Relaxed surfaces of AcP (Fm-3m)

Miller indices refer to the conventional cell with roughly a = 6.3 Å. A slab's termination, or an adsorbate's site, needn't be the most stable one. Unless it was free, the lattice is the bulk crystal's, which may come from another functional.

A (100) slab (5 Ac and 5 P atoms), relaxed in r2SCAN:
10
Lattice="4.4648 0 0 0 4.4648 0 0 0 28.4285" pbc="T T F"
Ac 0 0 7.99
P 2.232 2.232 7.973
P 0 0 11.048
Ac 2.232 2.232 11.054
Ac 0 0 14.214
P 2.232 2.232 14.214
P 0 0 17.38
Ac 2.232 2.232 17.375
Ac 0 0 20.439
P 2.232 2.232 20.455
